Relaxed structures from a DFT study of these cases:
- the reaction N-H* + Hf(MeCp)2Me(OMe) → N-Hf(MeCp)2(OMe)* + CH4 (Hf(MeCp)2Me(OMe) = methoxo(methyl)bis(methylcyclopentadienyl)hafnium) on amorphous Si3N4 with 4.3 NH2 and 4.3 NH per nm²
- the reaction N-H* + Hf(MeCp)2Me(OMe) → N-Hf(MeCp)2Me* + MeOH (Hf(MeCp)2Me(OMe) = methoxo(methyl)bis(methylcyclopentadienyl)hafnium) on amorphous Si3N4 with 4.3 NH2 and 4.3 NH per nm²
- methoxo(methyl)bis(methylcyclopentadienyl)hafnium adsorbed on amorphous Si3N4 with 4.3 NH2 and 4.3 NH per nm²

They can include metastable forms and reference structures, such as a clean host or a free molecule. Learned potentials proposed many of the starting structures, and made any amorphous part.

A slab (C14H48HfN46OSi31), relaxed in r2SCAN+rVV10 with the first 39 atoms held:
141
Lattice="10.7284 0 0 0.5929 10.8538 0 0 0 32.5" pbc="T T F"
H 2.188 4.547 6
H 5.754 2.33 6.18
H 10.494 4.26 6.169
H 3.997 7.335 6.398
H 6.981 8.052 6.418
H 3.483 2.948 6.589
H 6.258 10.457 6.727
H 5.228 4.858 6.786
Si 1.007 4.578 6.898
H 1.956 8.568 7.009
H 10.335 1.802 7.178
N 3.734 6.919 7.282
Si 5.192 1.868 7.478
N 3.711 2.662 7.536
N 8.811 6.255 7.483
H 2.967 10.382 7.474
N 5.474 0.144 7.553
H 8.732 0.884 7.606
H 11.187 8.916 7.608
N 0.959 6.191 7.706
Si 7.428 7.49 7.714
N 8.138 0.096 7.828
Si 4.791 5.75 7.882
Si 2.231 7.385 7.867
N 10.335 8.554 8.019
N 1.193 3.546 8.276
Si 10.277 6.88 8.401
N 3.258 10.443 8.433
Si 10.619 2.415 8.501
N 6.178 6.616 8.522
Si 6.696 0.455 8.708
N 6.376 2.136 8.84
Si 2.89 3.427 8.774
Si 9.291 9.658 8.783
Si 8.696 4.95 8.914
N 7.897 8.588 8.904
N 9.094 3.269 8.985
N 3.942 4.813 9.137
N 2.371 7.853 9.543
Si 2.261 0.795 9.617
N 0.539 1.136 9.559
Si 3.486 9.26 9.628
Si 7.496 3.029 9.838
N 9.798 5.965 9.786
N 7.274 4.74 9.892
N 3.071 2.264 10.004
N 4.979 8.624 9.997
Si 6.638 8.918 10.039
Si 6.424 6.199 10.216
N 7.1 10.531 10.345
N 9.642 10.521 10.314
Si 3.916 5.096 10.822
N 3.428 10.558 10.807
Si 10.522 0.268 10.895
Si 1.962 7.066 11.094
N 7.03 7.593 11.104
N 5.012 6.28 11.247
N 2.289 5.343 11.257
Si 10.037 5.746 11.448
N 7.787 2.46 11.46
Si 8.425 10.336 11.511
Si 3.645 2.449 11.632
N 4.623 3.794 11.606
Si 4.704 7.941 11.613
N 0.964 9.682 11.606
N 10.527 4.112 11.807
N 11.111 7.055 11.753
N 3.035 7.988 12.136
N 4.739 1.271 12.247
N 10.475 1.357 12.265
Si 9.436 2.78 12.271
Si 4.38 10.704 12.261
Si 1.452 4.265 12.388
Si 10.64 8.573 12.424
N 8.963 8.862 12.375
Si 6.451 1.775 12.543
H 5.087 4.026 12.478
N 8.729 6.027 12.515
Si 7.917 7.51 12.546
N 2.216 2.698 12.6
N 5.258 9.274 12.591
Si 2.145 9.362 12.827
N 7.383 0.387 12.9
Si 1.259 1.39 13.231
H 8.579 5.322 13.228
N 2.945 10.827 13.313
H 5.796 9.132 13.439
H 7.837 10.661 13.716
N 6.204 2.865 13.837
N 9.029 3.232 13.904
N 0.87 8.802 13.871
N 1.454 4.99 13.951
H 1.662 5.975 14.032
N 7.035 7.657 14.036
H 6.931 3.471 14.183
H 6.281 7.006 14.23
H 5.397 2.776 14.432
H 9.874 3.537 14.383
H 8.629 2.479 14.452
H 0.973 8.141 14.633
H 1.9 4.471 14.69
N 0.752 1.753 14.842
H 7.628 7.709 14.854
H 10.636 1.265 15.112
H 3.824 7.732 15.092
H 10.294 6.069 15.33
H 1.457 1.553 15.542
H 3.84 6.023 15.54
H 2.653 10.02 15.649
C 3.955 7.041 15.932
H 10.683 9.821 16.002
C 10.312 6.573 16.303
H 4.991 7.144 16.275
H 9.565 7.379 16.298
H 2.809 3.749 16.482
O 0.854 7.092 16.551
H 1.098 4.125 16.714
C 2.628 9.854 16.717
H 10.021 5.846 17.072
C 10.792 10.052 17.064
H 9.921 0.246 17.22
C 2.03 3.897 17.233
H 4.786 9.614 17.221
C 1.467 9.821 17.519
Hf 2.458 7.459 17.576
H 10.085 9.445 17.632
C 3.759 9.642 17.552
H 1.893 2.939 17.746
H 4.614 5.121 17.879
C 2.425 4.962 18.2
C 3.738 5.438 18.423
C 1.881 9.534 18.845
C 3.3 9.465 18.868
C 1.577 5.644 19.106
H 0.505 5.52 19.178
C 3.707 6.392 19.466
H 3.91 9.286 19.74
H 1.225 9.452 19.7
C 2.362 6.521 19.889
H 4.558 6.92 19.867
H 2.001 7.169 20.672

A slab (C14H48HfN46OSi31), relaxed in r2SCAN+rVV10 with the first 39 atoms held:
141
Lattice="10.7284 0 0 0.5929 10.8538 0 0 0 32.5" pbc="T T F"
H 2.188 4.547 6
H 5.754 2.33 6.18
H 10.494 4.26 6.169
H 3.997 7.335 6.398
H 6.981 8.052 6.418
H 3.483 2.948 6.589
H 6.258 10.457 6.727
H 5.228 4.858 6.786
Si 1.007 4.578 6.898
H 1.956 8.568 7.009
H 10.335 1.802 7.178
N 3.734 6.919 7.282
Si 5.192 1.868 7.478
N 3.711 2.662 7.536
N 8.811 6.255 7.483
H 2.967 10.382 7.474
N 5.474 0.144 7.553
H 8.732 0.884 7.606
H 11.187 8.916 7.608
N 0.959 6.191 7.706
Si 7.428 7.49 7.714
N 8.138 0.096 7.828
Si 4.791 5.75 7.882
Si 2.231 7.385 7.867
N 10.335 8.554 8.019
N 1.193 3.546 8.276
Si 10.277 6.88 8.401
N 3.258 10.443 8.433
Si 10.619 2.415 8.501
N 6.178 6.616 8.522
Si 6.696 0.455 8.708
N 6.376 2.136 8.84
Si 2.89 3.427 8.774
Si 9.291 9.658 8.783
Si 8.696 4.95 8.914
N 7.897 8.588 8.904
N 9.094 3.269 8.985
N 3.942 4.813 9.137
N 2.371 7.853 9.543
Si 2.265 0.795 9.615
N 0.544 1.138 9.557
Si 3.487 9.26 9.629
Si 7.493 3.031 9.837
N 9.798 5.964 9.789
N 7.275 4.743 9.895
N 3.075 2.264 10.002
N 4.982 8.625 9.996
Si 6.639 8.92 10.04
Si 6.424 6.203 10.22
N 7.104 10.533 10.344
N 9.647 10.53 10.306
Si 3.918 5.095 10.823
N 3.431 10.559 10.805
Si 10.527 0.269 10.89
Si 1.964 7.068 11.096
N 7.024 7.599 11.114
N 5.011 6.281 11.247
N 2.291 5.344 11.265
N 7.78 2.461 11.459
Si 10.032 5.749 11.452
Si 8.433 10.343 11.504
Si 3.647 2.447 11.629
N 4.626 3.792 11.605
Si 4.712 7.943 11.615
N 0.969 9.687 11.608
N 10.519 4.114 11.822
N 0.385 7.053 11.757
N 3.036 7.997 12.128
N 4.74 1.268 12.242
N 10.472 1.358 12.257
Si 9.429 2.776 12.267
N 8.978 8.87 12.348
Si 4.38 10.704 12.262
Si 1.457 4.26 12.385
Si 10.648 8.576 12.421
Si 6.448 1.769 12.539
H 5.085 4.019 12.481
N 8.725 6.036 12.52
N 2.214 2.693 12.592
Si 7.929 7.53 12.552
N 5.25 9.274 12.6
Si 2.149 9.37 12.832
N 7.385 0.385 12.898
Si 1.256 1.388 13.222
H 8.574 5.339 13.24
N 2.945 10.836 13.31
H 5.825 9.132 13.426
H 7.832 10.652 13.708
N 6.185 2.858 13.84
N 9.004 3.197 13.906
N 1.584 4.976 13.944
N 0.874 8.804 13.875
H 1.267 5.927 14.068
N 7.108 7.752 14.055
H 6.922 3.435 14.214
H 8.587 2.423 14.413
H 9.853 3.438 14.409
H 3.318 7.101 14.4
H 6.419 7.08 14.373
H 5.424 2.677 14.475
H 0.99 8.141 14.63
H 1.307 4.408 14.732
N 0.726 1.757 14.828
H 4.833 4.956 14.757
H 7.724 7.968 14.829
H 10.631 1.225 15.086
C 4.015 6.971 15.214
C 4.813 5.818 15.409
H 1.432 1.582 15.534
H 3.078 3.188 15.579
H 3.976 9.924 15.698
H 10.382 6.061 15.787
C 4.257 7.878 16.269
H 2.535 9.16 16.339
C 3.62 9.216 16.452
C 2.99 3.401 16.636
C 5.58 6.02 16.587
C 10.788 6.499 16.71
O 1.451 6.586 16.653
H 10.352 7.499 16.824
H 0.795 3.684 16.903
H 6.295 5.332 17.012
C 5.224 7.278 17.119
Hf 3.144 5.797 17.239
C 1.785 3.672 17.336
H 5.094 3.305 17.357
H 3.841 9.626 17.438
C 4.05 3.469 17.571
H 10.444 5.884 17.551
H 5.607 7.714 18.03
C 2.095 3.931 18.688
C 3.504 3.819 18.823
H 3.176 7.947 19.059
C 3.158 6.865 19.22
H 0.296 4.81 19.487
H 4.054 3.97 19.74
C 1.125 4.173 19.797
H 2.235 6.641 19.765
H 3.991 6.623 19.887
H 0.699 3.226 20.14
H 1.612 4.644 20.65

A slab (C14H48HfN46OSi31), relaxed in r2SCAN+rVV10 with the first 39 atoms held:
141
Lattice="10.7284 0 0 0.5929 10.8538 0 0 0 32.5" pbc="T T F"
H 2.188 4.547 6
H 5.754 2.33 6.18
H 10.494 4.26 6.169
H 3.997 7.335 6.398
H 6.981 8.052 6.418
H 3.483 2.948 6.589
H 6.258 10.457 6.727
H 5.228 4.858 6.786
Si 1.007 4.578 6.898
H 1.956 8.568 7.009
H 10.335 1.802 7.178
N 3.734 6.919 7.282
Si 5.192 1.868 7.478
N 3.711 2.662 7.536
N 8.811 6.255 7.483
H 2.967 10.382 7.474
N 5.474 0.144 7.553
H 8.732 0.884 7.606
H 11.187 8.916 7.608
N 0.959 6.191 7.706
Si 7.428 7.49 7.714
N 8.138 0.096 7.828
Si 4.791 5.75 7.882
Si 2.231 7.385 7.867
N 10.335 8.554 8.019
N 1.193 3.546 8.276
Si 10.277 6.88 8.401
N 3.258 10.443 8.433
Si 10.619 2.415 8.501
N 6.178 6.616 8.522
Si 6.696 0.455 8.708
N 6.376 2.136 8.84
Si 2.89 3.427 8.774
Si 9.291 9.658 8.783
Si 8.696 4.95 8.914
N 7.897 8.588 8.904
N 9.094 3.269 8.985
N 3.942 4.813 9.137
N 2.371 7.853 9.543
Si 2.262 0.795 9.616
N 0.539 1.136 9.557
Si 3.486 9.259 9.627
Si 7.497 3.029 9.839
N 9.797 5.968 9.786
N 7.275 4.741 9.893
N 3.069 2.266 10.007
N 4.981 8.624 9.994
Si 6.638 8.918 10.038
Si 6.424 6.199 10.216
N 7.1 10.531 10.346
N 9.641 10.524 10.314
Si 3.917 5.094 10.823
N 3.432 10.559 10.805
Si 10.523 0.269 10.892
Si 1.966 7.063 11.099
N 7.03 7.593 11.103
N 5.012 6.28 11.245
N 2.292 5.339 11.268
Si 10.035 5.75 11.446
N 7.789 2.461 11.461
Si 8.425 10.336 11.511
Si 3.646 2.45 11.634
N 4.626 3.793 11.607
Si 4.707 7.941 11.61
N 0.966 9.683 11.596
N 10.523 4.115 11.802
N 0.386 7.052 11.762
N 3.039 7.992 12.13
N 4.743 1.273 12.247
N 10.479 1.359 12.262
Si 9.437 2.779 12.273
Si 4.387 10.705 12.257
Si 1.441 4.255 12.39
Si 10.644 8.577 12.423
N 8.965 8.86 12.372
Si 6.454 1.777 12.543
H 5.093 4.022 12.478
N 8.732 6.031 12.519
Si 7.916 7.511 12.546
N 2.22 2.699 12.61
N 5.263 9.275 12.585
Si 2.151 9.368 12.816
N 7.384 0.387 12.901
Si 1.261 1.384 13.236
H 8.568 5.317 13.22
N 2.954 10.828 13.307
H 5.802 9.136 13.434
H 7.836 10.663 13.718
N 6.21 2.876 13.831
N 9.045 3.236 13.907
N 0.879 8.816 13.865
N 1.395 4.92 13.987
N 7.022 7.649 14.03
H 1.369 5.928 14.075
H 6.953 3.462 14.182
H 6.245 7.016 14.193
H 9.897 3.551 14.37
H 8.659 2.484 14.467
H 5.428 2.76 14.453
H 2.105 4.556 14.606
H 1.002 8.156 14.623
N 0.742 1.705 14.848
H 7.602 7.653 14.859
H 3.935 7.688 15.009
H 10.62 1.219 15.1
H 3.723 5.95 15.217
H 10.07 6.016 15.411
H 1.439 1.497 15.553
H 9.722 7.745 15.634
H 2.64 9.951 15.651
C 3.92 6.884 15.753
C 10.167 6.858 16.105
H 4.933 6.809 16.17
H 10.733 9.878 16.184
H 0.742 4.179 16.381
O 0.782 7.096 16.398
C 2.69 9.71 16.704
H 9.599 6.631 17.015
H 4.859 9.301 17.01
H 3.598 4.321 17.082
C 10.909 10.021 17.251
Hf 2.426 7.279 17.411
C 3.865 9.372 17.425
H 10.101 0.212 17.498
C 0.684 4.109 17.468
C 1.595 9.684 17.593
H 0.782 3.051 17.729
H 10.418 4.432 17.777
H 10.201 9.403 17.807
C 3.125 4.885 17.872
C 1.743 4.903 18.155
C 3.794 5.713 18.813
H 4.857 5.9 18.85
C 3.501 9.12 18.758
C 2.089 9.276 18.859
C 1.554 5.788 19.246
H 4.169 8.834 19.556
H 0.601 6.027 19.699
C 2.821 6.257 19.673
H 1.498 9.158 19.756
H 3.001 6.929 20.497

A slab (C14H48HfN46OSi31), relaxed in r2SCAN+rVV10 with the first 39 atoms held:
141
Lattice="10.7284 0 0 0.5929 10.8538 0 0 0 32.5" pbc="T T F"
H 2.188 4.547 6
H 5.754 2.33 6.18
H 10.494 4.26 6.169
H 3.997 7.335 6.398
H 6.981 8.052 6.418
H 3.483 2.948 6.589
H 6.258 10.457 6.727
H 5.228 4.858 6.786
Si 1.007 4.578 6.898
H 1.956 8.568 7.009
H 10.335 1.802 7.178
N 3.734 6.919 7.282
Si 5.192 1.868 7.478
N 3.711 2.662 7.536
N 8.811 6.255 7.483
H 2.967 10.382 7.474
N 5.474 0.144 7.553
H 8.732 0.884 7.606
H 11.187 8.916 7.608
N 0.959 6.191 7.706
Si 7.428 7.49 7.714
N 8.138 0.096 7.828
Si 4.791 5.75 7.882
Si 2.231 7.385 7.867
N 10.335 8.554 8.019
N 1.193 3.546 8.276
Si 10.277 6.88 8.401
N 3.258 10.443 8.433
Si 10.619 2.415 8.501
N 6.178 6.616 8.522
Si 6.696 0.455 8.708
N 6.376 2.136 8.84
Si 2.89 3.427 8.774
Si 9.291 9.658 8.783
Si 8.696 4.95 8.914
N 7.897 8.588 8.904
N 9.094 3.269 8.985
N 3.942 4.813 9.137
N 2.371 7.853 9.543
Si 2.259 0.794 9.617
N 0.536 1.136 9.562
Si 3.486 9.261 9.628
Si 7.495 3.032 9.837
N 9.803 5.959 9.787
N 7.274 4.743 9.891
N 3.074 2.261 9.998
N 4.98 8.624 9.996
Si 6.638 8.917 10.038
Si 6.425 6.201 10.215
N 7.101 10.53 10.345
N 9.644 10.507 10.318
Si 3.919 5.096 10.825
N 3.423 10.557 10.809
Si 10.52 0.268 10.898
Si 1.966 7.063 11.098
N 7.041 7.59 11.098
N 5.014 6.283 11.248
N 2.292 5.343 11.269
Si 10.042 5.739 11.45
N 7.786 2.471 11.457
Si 8.421 10.329 11.512
Si 3.649 2.448 11.624
N 4.63 3.791 11.601
Si 4.701 7.944 11.612
N 0.962 9.686 11.617
N 10.53 4.11 11.829
N 11.112 7.053 11.752
N 3.035 7.992 12.137
N 4.74 1.269 12.239
N 10.474 1.352 12.271
Si 9.433 2.773 12.275
Si 4.378 10.707 12.262
Si 1.467 4.259 12.402
Si 10.641 8.569 12.416
N 8.961 8.859 12.396
Si 6.449 1.78 12.539
H 5.074 4.019 12.486
N 8.745 6.03 12.529
Si 7.914 7.503 12.549
N 2.219 2.688 12.583
N 5.258 9.278 12.584
Si 2.149 9.364 12.833
N 7.379 0.39 12.881
Si 1.264 1.394 13.232
H 8.55 5.301 13.206
N 2.944 10.828 13.319
H 5.796 9.123 13.429
N 6.19 2.864 13.837
H 7.957 10.745 13.754
N 9.006 3.198 13.908
N 0.873 8.786 13.875
N 1.604 4.966 13.964
N 6.98 7.6 14.008
H 1.267 5.908 14.097
H 6.261 6.896 14.133
H 6.933 3.428 14.219
H 8.6 2.433 14.44
H 5.399 2.736 14.446
H 9.837 3.49 14.413
H 1.018 8.053 14.555
N 0.774 1.813 14.837
H 1.377 4.382 14.757
H 7.497 7.674 14.876
H 9.704 9.859 15.089
H 10.679 1.325 15.171
H 9.774 6.976 15.207
H 1.511 1.685 15.52
H 7.02 10.103 15.456
H 7.776 5.297 15.724
C 9.193 10.23 15.97
H 5.317 8.681 16.198
C 7.797 10.382 16.156
C 9.888 6.944 16.283
H 5.128 6.961 16.586
H 0.835 8.372 16.676
C 8.074 5.145 16.763
H 8.423 4.112 16.855
C 5.478 7.925 16.978
C 10.851 7.655 17.055
C 9.15 6.102 17.155
C 9.823 10.665 17.166
H 4.826 0.118 17.334
O 6.818 7.848 17.347
H 7.192 5.264 17.395
H 10.887 10.677 17.352
C 6.961 0.04 17.451
Hf 8.584 8.559 17.695
H 4.856 8.185 17.841
C 5.623 0.347 18.041
C 8.224 0.206 18.074
H 5.548 1.405 18.302
C 10.665 7.302 18.402
C 9.608 6.355 18.463
H 6.03 10.629 18.953
H 8.382 0.57 19.078
H 0.486 7.691 19.246
H 9.22 5.9 19.363
C 8.364 8.796 19.926
H 7.589 9.523 20.188
H 8.073 7.84 20.372
H 9.282 9.117 20.43

A slab (H28N46Si31), relaxed in r2SCAN+rVV10 with the first 39 atoms held:
105
Lattice="10.7284 0 0 0.5929 10.8538 0 0 0 32.5" pbc="T T F"
H 2.188 4.547 6
H 5.754 2.33 6.18
H 10.494 4.26 6.169
H 3.997 7.335 6.398
H 6.981 8.052 6.418
H 3.483 2.948 6.589
H 6.258 10.457 6.727
H 5.228 4.858 6.786
Si 1.007 4.578 6.898
H 1.956 8.568 7.009
H 10.335 1.802 7.178
N 3.734 6.919 7.282
Si 5.192 1.868 7.478
N 3.711 2.662 7.536
N 8.811 6.255 7.483
H 2.967 10.382 7.474
N 5.474 0.144 7.553
H 8.732 0.884 7.606
H 11.187 8.916 7.608
N 0.959 6.191 7.706
Si 7.428 7.49 7.714
N 8.138 0.096 7.828
Si 4.791 5.75 7.882
Si 2.231 7.385 7.867
N 10.335 8.554 8.019
N 1.193 3.546 8.276
Si 10.277 6.88 8.401
N 3.258 10.443 8.433
Si 10.619 2.415 8.501
N 6.178 6.616 8.522
Si 6.696 0.455 8.708
N 6.376 2.136 8.84
Si 2.89 3.427 8.774
Si 9.291 9.658 8.783
Si 8.696 4.95 8.914
N 7.897 8.588 8.904
N 9.094 3.269 8.985
N 3.942 4.813 9.137
N 2.371 7.853 9.543
Si 2.254 0.796 9.612
N 0.534 1.142 9.567
Si 3.473 9.262 9.639
Si 7.491 3.033 9.843
N 9.797 5.969 9.789
N 7.276 4.75 9.899
N 3.076 2.261 9.994
N 4.974 8.64 9.992
Si 6.624 8.929 10.009
Si 6.405 6.203 10.218
N 7.101 10.532 10.341
N 9.648 10.518 10.304
Si 3.915 5.084 10.821
N 3.395 10.564 10.811
Si 10.522 0.264 10.9
Si 1.999 7.075 11.111
N 6.944 7.637 11.144
N 4.995 6.275 11.228
N 2.299 5.344 11.275
N 7.77 2.462 11.465
Si 10.056 5.75 11.45
Si 8.431 10.297 11.489
Si 3.641 2.437 11.62
N 4.632 3.779 11.61
Si 4.777 7.948 11.632
N 0.957 9.678 11.618
N 10.53 4.109 11.814
N 0.411 7.047 11.757
N 3.075 8.022 12.14
N 4.719 1.245 12.225
N 10.45 1.351 12.277
Si 9.422 2.785 12.27
N 8.962 8.822 12.318
Si 4.325 10.7 12.278
Si 1.464 4.259 12.395
Si 10.637 8.556 12.414
Si 6.425 1.742 12.528
H 5.024 4.056 12.501
N 8.759 6.041 12.528
N 2.209 2.684 12.575
Si 7.895 7.488 12.563
N 5.222 9.285 12.694
H 6.186 9.574 12.834
N 7.271 0.285 12.859
Si 2.133 9.356 12.851
H 8.511 5.268 13.138
Si 1.243 1.399 13.23
N 2.907 10.833 13.328
H 8.159 10.842 13.775
N 6.219 2.737 13.905
N 8.984 3.259 13.882
N 0.844 8.796 13.877
N 1.6 4.964 13.956
N 6.971 7.409 13.998
H 6.781 3.553 14.086
H 1.293 5.917 14.077
H 6.218 8.035 14.235
H 5.316 2.763 14.35
H 8.441 2.597 14.422
H 9.82 3.479 14.415
H 0.943 8.132 14.631
H 1.35 4.386 14.746
N 0.756 1.844 14.831
H 7.391 6.989 14.812
H 10.684 1.323 15.168
H 1.503 1.727 15.506

A slab (C13H44HfN46Si31), relaxed in r2SCAN+rVV10 with the first 39 atoms held:
135
Lattice="10.7284 0 0 0.5929 10.8538 0 0 0 32.5" pbc="T T F"
H 2.188 4.547 6
H 5.754 2.33 6.18
H 10.494 4.26 6.169
H 3.997 7.335 6.398
H 6.981 8.052 6.418
H 3.483 2.948 6.589
H 6.258 10.457 6.727
H 5.228 4.858 6.786
Si 1.007 4.578 6.898
H 1.956 8.568 7.009
H 10.335 1.802 7.178
N 3.734 6.919 7.282
Si 5.192 1.868 7.478
N 3.711 2.662 7.536
N 8.811 6.255 7.483
H 2.967 10.382 7.474
N 5.474 0.144 7.553
H 8.732 0.884 7.606
H 11.187 8.916 7.608
N 0.959 6.191 7.706
Si 7.428 7.49 7.714
N 8.138 0.096 7.828
Si 4.791 5.75 7.882
Si 2.231 7.385 7.867
N 10.335 8.554 8.019
N 1.193 3.546 8.276
Si 10.277 6.88 8.401
N 3.258 10.443 8.433
Si 10.619 2.415 8.501
N 6.178 6.616 8.522
Si 6.696 0.455 8.708
N 6.376 2.136 8.84
Si 2.89 3.427 8.774
Si 9.291 9.658 8.783
Si 8.696 4.95 8.914
N 7.897 8.588 8.904
N 9.094 3.269 8.985
N 3.942 4.813 9.137
N 2.371 7.853 9.543
Si 2.259 0.795 9.614
N 0.536 1.135 9.559
Si 3.484 9.26 9.626
Si 7.496 3.031 9.834
N 9.797 5.966 9.79
N 7.276 4.743 9.896
N 3.072 2.262 9.999
N 4.981 8.63 9.988
Si 6.64 8.919 10.038
Si 6.427 6.205 10.219
N 7.103 10.531 10.342
N 9.646 10.51 10.315
Si 3.917 5.097 10.824
N 3.419 10.557 10.806
Si 10.524 0.263 10.894
Si 1.966 7.07 11.104
N 7.021 7.602 11.117
N 5.011 6.283 11.245
N 2.293 5.348 11.275
N 7.791 2.457 11.45
Si 10.028 5.75 11.455
Si 8.427 10.321 11.508
Si 3.649 2.455 11.625
N 4.631 3.795 11.6
Si 4.72 7.949 11.603
N 0.964 9.676 11.604
N 10.517 4.112 11.815
N 11.112 7.052 11.766
N 3.047 7.998 12.137
N 4.74 1.271 12.23
N 10.481 1.352 12.265
Si 9.434 2.769 12.261
Si 4.374 10.715 12.254
Si 1.451 4.266 12.394
Si 10.637 8.573 12.426
N 8.957 8.852 12.387
Si 6.454 1.761 12.522
H 5.092 4.009 12.481
N 8.733 6.039 12.538
N 2.218 2.703 12.587
Si 7.891 7.513 12.593
N 5.253 9.29 12.584
Si 2.151 9.373 12.823
N 7.385 0.378 12.882
Si 1.267 1.401 13.225
H 8.516 5.299 13.196
N 2.944 10.838 13.312
H 5.84 9.198 13.403
H 7.838 10.669 13.709
N 6.203 2.862 13.805
N 9.014 3.18 13.903
H 6.071 7.097 13.87
N 0.879 8.816 13.868
N 1.538 4.979 13.958
N 6.959 7.562 14.049
H 1.203 5.923 14.079
H 6.976 3.395 14.174
H 4.393 5.766 14.232
H 8.622 2.396 14.416
H 9.856 3.454 14.4
H 5.474 2.668 14.473
H 0.986 8.175 14.64
H 1.305 4.392 14.748
N 0.787 1.819 14.84
H 9.645 6.819 14.868
H 3.998 8.304 14.953
H 5.651 4.902 15.132
H 10.729 1.275 15.175
C 4.728 5.47 15.229
H 6.098 10.729 15.308
H 1.546 1.687 15.499
H 3.954 4.799 15.61
H 9.841 9.392 15.587
H 7.848 10.824 15.606
C 9.369 7.241 15.825
C 4.46 7.968 15.871
C 6.916 10.356 15.939
H 8.156 4.649 15.993
C 4.898 6.647 16.127
Hf 7.007 8.084 16.067
C 9.459 8.595 16.206
C 8.591 5.022 16.923
C 8.787 6.504 16.89
H 6.731 10.761 16.942
H 9.551 4.512 17.048
C 4.748 8.767 16.999
H 4.534 9.818 17.096
C 5.495 6.646 17.411
C 8.949 8.709 17.523
H 7.951 4.72 17.752
H 5.914 5.782 17.904
C 8.554 7.423 17.946
C 5.392 7.955 17.955
H 8.867 9.622 18.094
H 8.122 7.171 18.904
H 5.747 8.274 18.923

A slab (C13H44HfN46Si31), relaxed in r2SCAN+rVV10 with the first 39 atoms held:
135
Lattice="10.7284 0 0 0.5929 10.8538 0 0 0 32.5" pbc="T T F"
H 2.188 4.547 6
H 5.754 2.33 6.18
H 10.494 4.26 6.169
H 3.997 7.335 6.398
H 6.981 8.052 6.418
H 3.483 2.948 6.589
H 6.258 10.457 6.727
H 5.228 4.858 6.786
Si 1.007 4.578 6.898
H 1.956 8.568 7.009
H 10.335 1.802 7.178
N 3.734 6.919 7.282
Si 5.192 1.868 7.478
N 3.711 2.662 7.536
N 8.811 6.255 7.483
H 2.967 10.382 7.474
N 5.474 0.144 7.553
H 8.732 0.884 7.606
H 11.187 8.916 7.608
N 0.959 6.191 7.706
Si 7.428 7.49 7.714
N 8.138 0.096 7.828
Si 4.791 5.75 7.882
Si 2.231 7.385 7.867
N 10.335 8.554 8.019
N 1.193 3.546 8.276
Si 10.277 6.88 8.401
N 3.258 10.443 8.433
Si 10.619 2.415 8.501
N 6.178 6.616 8.522
Si 6.696 0.455 8.708
N 6.376 2.136 8.84
Si 2.89 3.427 8.774
Si 9.291 9.658 8.783
Si 8.696 4.95 8.914
N 7.897 8.588 8.904
N 9.094 3.269 8.985
N 3.942 4.813 9.137
N 2.371 7.853 9.543
Si 2.256 0.795 9.614
N 0.533 1.134 9.56
Si 3.483 9.26 9.626
Si 7.497 3.031 9.835
N 9.801 5.962 9.791
N 7.275 4.742 9.894
N 3.069 2.261 9.998
N 4.979 8.628 9.988
Si 6.64 8.917 10.037
Si 6.428 6.204 10.218
N 7.102 10.529 10.342
N 9.644 10.505 10.319
Si 3.917 5.1 10.823
N 3.415 10.556 10.806
Si 10.522 0.262 10.897
Si 1.963 7.073 11.104
N 7.031 7.597 11.106
N 5.013 6.285 11.248
N 2.293 5.351 11.272
N 7.793 2.459 11.451
Si 10.031 5.749 11.458
Si 8.423 10.319 11.511
Si 3.651 2.453 11.62
N 4.631 3.794 11.592
Si 4.712 7.949 11.602
N 0.96 9.677 11.61
N 10.525 4.116 11.834
N 11.109 7.056 11.767
N 3.042 7.998 12.14
N 4.74 1.27 12.227
N 10.483 1.354 12.268
Si 9.435 2.771 12.269
Si 4.373 10.715 12.251
Si 1.464 4.27 12.4
Si 10.631 8.574 12.433
N 8.949 8.85 12.398
Si 6.455 1.763 12.522
H 5.097 4.003 12.47
N 8.732 6.034 12.537
N 2.223 2.703 12.585
Si 7.885 7.504 12.587
N 5.258 9.291 12.574
Si 2.147 9.374 12.829
N 7.387 0.381 12.885
Si 1.27 1.403 13.224
H 8.53 5.3 13.206
N 2.946 10.838 13.314
H 5.806 9.186 13.417
H 7.828 10.669 13.707
N 6.194 2.862 13.8
H 6.056 7.039 13.827
N 9.005 3.18 13.909
N 0.872 8.822 13.875
N 1.597 4.991 13.962
N 6.927 7.526 14.028
H 1.286 5.947 14.066
H 6.934 3.439 14.167
H 8.576 2.406 14.407
H 5.439 2.691 14.443
H 9.854 3.41 14.419
H 5.1 5.194 14.519
H 3.958 7.764 14.73
H 0.97 8.195 14.66
N 0.787 1.831 14.835
H 1.316 4.425 14.751
H 9.603 6.885 14.906
H 10.747 1.269 15.182
H 5.956 10.711 15.172
H 1.552 1.736 15.494
H 9.707 9.485 15.534
H 7.074 0.022 15.608
C 4.929 5.13 15.595
H 3.95 4.655 15.714
C 4.396 7.665 15.715
C 9.299 7.332 15.842
C 6.734 10.364 15.863
H 5.687 4.474 16.025
H 8.289 4.717 16.01
Hf 6.901 8.096 16.029
C 4.943 6.469 16.246
C 9.341 8.699 16.176
H 4.202 9.708 16.554
C 4.521 8.685 16.68
H 6.449 10.752 16.849
C 8.717 6.614 16.92
C 8.564 5.129 16.984
H 9.509 4.659 17.273
C 5.423 6.771 17.542
C 8.807 8.842 17.481
H 7.812 4.826 17.714
C 5.166 8.139 17.811
C 8.441 7.561 17.944
H 8.684 9.771 18.017
H 5.884 6.064 18.216
H 5.427 8.671 18.715
H 8.004 7.335 18.905
